Relaxed structures from a DFT study of a free-standing 0.93 nm diameter [111] nanowire of Pt (Fm-3m); 31 atoms per repeat

They can include metastable forms, forms that only their symmetry keeps from distorting, and reference structures, such as a clean host or a free molecule. Many lattices were held, and may come from another functional.

A wire (31 Pt atoms), relaxed in PBEsol:
31
Lattice="6.7847 0 0 0 19.5 0 0 -9.75 16.8875" pbc="T F F"
Pt 2.302 4.14 4.508
Pt 4.483 5.61 4.508
Pt 4.598 3.251 5.632
Pt 0 4.875 5.601
Pt 2.186 6.499 5.632
Pt 2.302 1.834 5.839
Pt 4.483 7.916 5.839
Pt 0 2.413 7.023
Pt 0 7.337 7.023
Pt 4.483 1.099 7.112
Pt 2.216 4.117 7.13
Pt 4.569 5.633 7.13
Pt 2.302 8.651 7.112
Pt 2.186 1.628 8.444
Pt 4.569 3.358 8.444
Pt 0 4.875 8.444
Pt 2.216 6.392 8.444
Pt 4.598 8.122 8.444
Pt 4.483 1.099 9.775
Pt 2.216 4.117 9.757
Pt 4.569 5.633 9.757
Pt 2.302 8.651 9.775
Pt 0 2.413 9.865
Pt 0 7.337 9.865
Pt 2.302 1.834 11.048
Pt 4.483 7.916 11.048
Pt 4.598 3.251 11.256
Pt 0 4.875 11.286
Pt 2.186 6.499 11.256
Pt 2.302 4.14 12.379
Pt 4.483 5.61 12.379
